Relaxed crystal structures

Bi2W3O12 (P21/c), relaxed in HSE06:
{"group": "P2_1/c", "cell": {"a": 7.727, "b": 11.396, "c": 12.213, "beta": 115.11}, "sites": [["Bi", "4e", 0.0785, 0.1307, 0.4099], ["Bi", "4e", 0.2762, 0.6241, 0.7554], ["W", "4e", 0.0485, 0.6103, 0.4226], ["W", "4e", 0.2555, 0.1308, 0.8084], ["W", "4e", 0.4203, 0.659, 0.1014], ["O", "4e", 0.0352, 0.2072, 0.7976], ["O", "4e", 0.0605, 0.0631, 0.2379], ["O", "4e", 0.1174, 0.2102, 0.0727], ["O", "4e", 0.1282, 0.5451, 0.5811], ["O", "4e", 0.1572, 0.0572, 0.67], ["O", "4e", 0.2271, 0.6987, 0.1509], ["O", "4e", 0.2437, 0.7031, 0.4495], ["O", "4e", 0.3, 0.5657, 0.9768], ["O", "4e", 0.2825, 0.0255, 0.9158], ["O", "4e", 0.366, 0.2146, 0.4235], ["O", "4e", 0.4576, 0.0564, 0.2875], ["O", "4e", 0.4902, 0.176, 0.8058]]}

Mo3Sb2O12 (P21/c), relaxed in HSE06:
{"group": "P2_1/c", "cell": {"a": 7.678, "b": 11.815, "c": 12.348, "beta": 112.18}, "sites": [["Sb", "4e", 0.078, 0.1428, 0.3903], ["Sb", "4e", 0.2484, 0.6361, 0.7295], ["Mo", "4e", 0.037, 0.612, 0.4201], ["Mo", "4e", 0.2766, 0.1317, 0.8188], ["Mo", "4e", 0.4315, 0.6537, 0.1215], ["O", "4e", 0.0434, 0.2036, 0.8094], ["O", "4e", 0.0478, 0.0714, 0.2379], ["O", "4e", 0.1301, 0.2022, 0.0741], ["O", "4e", 0.1184, 0.5517, 0.5801], ["O", "4e", 0.1862, 0.0707, 0.686], ["O", "4e", 0.2175, 0.7035, 0.1585], ["O", "4e", 0.2226, 0.6983, 0.44], ["O", "4e", 0.3218, 0.5718, 1.0031], ["O", "4e", 0.2906, 0.0294, 0.9175], ["O", "4e", 0.349, 0.207, 0.4025], ["O", "4e", 0.4633, 0.063, 0.2678], ["O", "4e", 0.5204, 0.1728, 0.8223]]}

W3Sb2O12 (P21/c), relaxed in HSE06:
{"group": "P2_1/c", "cell": {"a": 7.754, "b": 11.747, "c": 12.593, "beta": 113.29}, "sites": [["Sb", "4e", 0.0393, 0.1576, 0.3776], ["Sb", "4e", 0.3127, 0.5707, 0.7468], ["W", "4e", 0.066, 0.6139, 0.4378], ["W", "4e", 0.2601, 0.1169, 0.8165], ["W", "4e", 0.421, 0.6736, 0.1134], ["O", "4e", 0.0424, 0.1922, 0.8025], ["O", "4e", 0.0285, 0.0987, 0.22], ["O", "4e", 0.0912, 0.2071, 0.0428], ["O", "4e", 0.1337, 0.5305, 0.5854], ["O", "4e", 0.1682, 0.0483, 0.6851], ["O", "4e", 0.2306, 0.7044, 0.1662], ["O", "4e", 0.2631, 0.7034, 0.4806], ["O", "4e", 0.3341, 0.575, 1.0068], ["O", "4e", 0.2746, 0.0149, 0.9199], ["O", "4e", 0.3658, 0.2314, 0.4029], ["O", "4e", 0.4447, 0.0806, 0.2648], ["O", "4e", 0.504, 0.1456, 0.8068]]}

Mo3As2O12 (P21/c), relaxed in HSE06:
{"group": "P2_1/c", "cell": {"a": 7.841, "b": 11.698, "c": 12.896, "beta": 116.19}, "sites": [["As", "4e", 0.1184, 0.1519, 0.3696], ["As", "4e", 0.2848, 0.6342, 0.706], ["Mo", "4e", 0.025, 0.613, 0.4171], ["Mo", "4e", 0.2656, 0.123, 0.8188], ["Mo", "4e", 0.4125, 0.6584, 0.1109], ["O", "4e", 0.0499, 0.2114, 0.7977], ["O", "4e", 0.0744, 0.075, 0.242], ["O", "4e", 0.1429, 0.2009, 0.0829], ["O", "4e", 0.1245, 0.5543, 0.5802], ["O", "4e", 0.1785, 0.056, 0.6918], ["O", "4e", 0.2211, 0.7246, 0.1475], ["O", "4e", 0.2096, 0.7013, 0.4425], ["O", "4e", 0.3043, 0.5678, 1.0004], ["O", "4e", 0.2688, 0.0255, 0.9172], ["O", "4e", 0.3615, 0.2076, 0.405], ["O", "4e", 0.4767, 0.0738, 0.2734], ["O", "4e", 0.519, 0.1559, 0.835]]}

W3As2O12 (P21/c), relaxed in HSE06:
{"group": "P2_1/c", "cell": {"a": 7.792, "b": 11.474, "c": 12.7, "beta": 116.86}, "sites": [["As", "4e", 0.1196, 0.1478, 0.3786], ["As", "4e", 0.2894, 0.6379, 0.7117], ["W", "4e", 0.0332, 0.6116, 0.4164], ["W", "4e", 0.2626, 0.1232, 0.8181], ["W", "4e", 0.4048, 0.656, 0.0985], ["O", "4e", 0.049, 0.2125, 0.8005], ["O", "4e", 0.0723, 0.0739, 0.2461], ["O", "4e", 0.1425, 0.2015, 0.0871], ["O", "4e", 0.1251, 0.5543, 0.5822], ["O", "4e", 0.1675, 0.0552, 0.6858], ["O", "4e", 0.2227, 0.7194, 0.1478], ["O", "4e", 0.2211, 0.7082, 0.4478], ["O", "4e", 0.2946, 0.5577, 0.987], ["O", "4e", 0.2635, 0.0201, 0.9186], ["O", "4e", 0.3668, 0.2084, 0.4148], ["O", "4e", 0.474, 0.0689, 0.2814], ["O", "4e", 0.5147, 0.1566, 0.8319]]}
